Relaxed structures: Au(001) on Al2O3(0001) (corundum structure)

The metal film is strained to fit the substrate, and the learned potential PET-MAD placed it. DFT then relaxed the substrate's upper half and the film's two nearest planes, with the rest of the film rigid.

The substrate's slab alone (40 Al and 60 O atoms), relaxed in r2SCAN+rVV10:
100
Lattice="0 8.2309 0 -11.8803 4.1154 0 0 0 26.7956" pbc="T T F"
Al -4.754 2.741 5.5
Al -0.002 2.741 5.5
Al -7.13 6.857 5.5
Al -2.378 6.857 5.5
Al -9.506 10.972 5.5
O -0.876 1.307 5.658
O -3.074 2.702 5.659
O -10.311 4.216 5.658
O -5.559 4.216 5.658
O -0.807 4.216 5.658
O -8.004 5.422 5.658
O -3.252 5.422 5.658
O -10.203 6.817 5.659
O -5.45 6.817 5.659
O -0.698 6.817 5.659
O -7.935 8.332 5.658
O -3.183 8.332 5.658
O -10.38 9.538 5.658
O -5.628 9.537 5.658
O -7.827 10.933 5.659
Al -7.13 4.114 6.536
Al -2.378 4.114 6.536
Al -9.506 8.229 6.536
Al -4.754 8.229 6.536
Al -0.002 8.229 6.536
Al -2.378 1.37 6.803
Al -9.506 5.486 6.803
Al -4.754 5.486 6.803
Al -0.002 5.486 6.803
Al -7.13 9.601 6.803
O -6.387 2.836 7.804
O -1.635 2.836 7.804
O -8.607 4.111 7.804
O -3.855 4.111 7.804
O -11.146 5.396 7.804
O -6.394 5.396 7.804
O -1.641 5.396 7.804
O -8.763 6.952 7.804
O -4.011 6.952 7.804
O -10.983 8.226 7.804
O -6.231 8.226 7.804
O -1.479 8.226 7.804
O -8.77 9.512 7.804
O -4.017 9.512 7.804
O -11.139 11.067 7.804
Al -4.752 2.744 8.661
Al 0 2.744 8.661
Al -7.128 6.859 8.661
Al -2.376 6.859 8.661
Al -9.504 10.975 8.661
Al 0 -0.001 9.115
Al -7.129 4.115 9.115
Al -2.377 4.115 9.115
Al -9.505 8.23 9.115
Al -4.753 8.23 9.115
O -0.735 1.46 9.988
O -3.274 2.749 9.988
O -10.249 4.021 9.988
O -5.497 4.021 9.988
O -0.745 4.021 9.988
O -7.863 5.575 9.988
O -3.111 5.575 9.988
O -10.402 6.864 9.988
O -5.65 6.864 9.988
O -0.898 6.864 9.988
O -7.873 8.136 9.988
O -3.121 8.136 9.988
O -10.239 9.69 9.988
O -5.487 9.69 9.988
O -8.026 10.98 9.988
Al -2.377 1.371 10.989
Al -9.505 5.486 10.989
Al -4.753 5.486 10.989
Al -0.001 5.486 10.989
Al -7.129 9.602 10.989
Al -4.753 2.743 11.26
Al -0.001 2.743 11.26
Al -7.129 6.858 11.26
Al -2.377 6.858 11.26
Al -9.505 10.973 11.26
O -3.878 1.434 12.133
O -6.324 2.639 12.133
O -1.572 2.639 12.133
O -8.81 4.155 12.133
O -4.058 4.155 12.133
O -11.006 5.549 12.133
O -6.254 5.549 12.133
O -1.502 5.549 12.133
O -8.7 6.754 12.133
O -3.948 6.754 12.133
O -11.186 8.27 12.133
O -6.434 8.27 12.133
O -1.681 8.27 12.133
O -8.63 9.665 12.133
O -11.076 10.87 12.133
Al -7.129 4.114 12.281
Al -2.377 4.114 12.281
Al -9.505 8.23 12.281
Al -4.753 8.23 12.281
Al -0.001 8.23 12.281

The strained film alone (48 Au atoms), relaxed in r2SCAN+rVV10:
48
Lattice="0 8.2309 0 -11.8803 4.1154 0 0 0 26.7956" pbc="T T F"
Au -0.604 0.465 14.465
Au -6.545 2.523 14.465
Au -2.585 2.523 14.465
Au -8.525 4.581 14.465
Au -4.564 4.581 14.465
Au -0.604 4.581 14.465
Au -10.505 6.639 14.465
Au -6.545 6.639 14.465
Au -2.585 6.638 14.465
Au -8.525 8.696 14.465
Au -4.564 8.696 14.465
Au -10.505 10.754 14.465
Au -4.563 2.524 16.55
Au -0.603 2.524 16.55
Au -10.503 4.582 16.55
Au -6.543 4.582 16.55
Au -2.583 4.581 16.55
Au -8.523 6.639 16.55
Au -4.563 6.639 16.55
Au -0.603 6.639 16.55
Au -10.503 8.697 16.55
Au -6.543 8.697 16.55
Au -2.583 8.697 16.55
Au -8.523 10.755 16.55
Au -0.598 0.471 18.648
Au -6.538 2.529 18.648
Au -2.578 2.529 18.648
Au -8.518 4.586 18.648
Au -4.558 4.586 18.648
Au -0.598 4.586 18.648
Au -10.498 6.644 18.648
Au -6.538 6.644 18.648
Au -2.578 6.644 18.648
Au -8.518 8.702 18.648
Au -4.558 8.702 18.648
Au -10.498 10.759 18.648
Au -4.558 2.529 20.699
Au -0.598 2.529 20.699
Au -10.498 4.586 20.699
Au -6.538 4.586 20.699
Au -2.578 4.586 20.699
Au -8.518 6.644 20.699
Au -4.558 6.644 20.699
Au -0.598 6.644 20.699
Au -10.498 8.702 20.699
Au -6.538 8.702 20.699
Au -2.578 8.702 20.699
Au -8.518 10.76 20.699
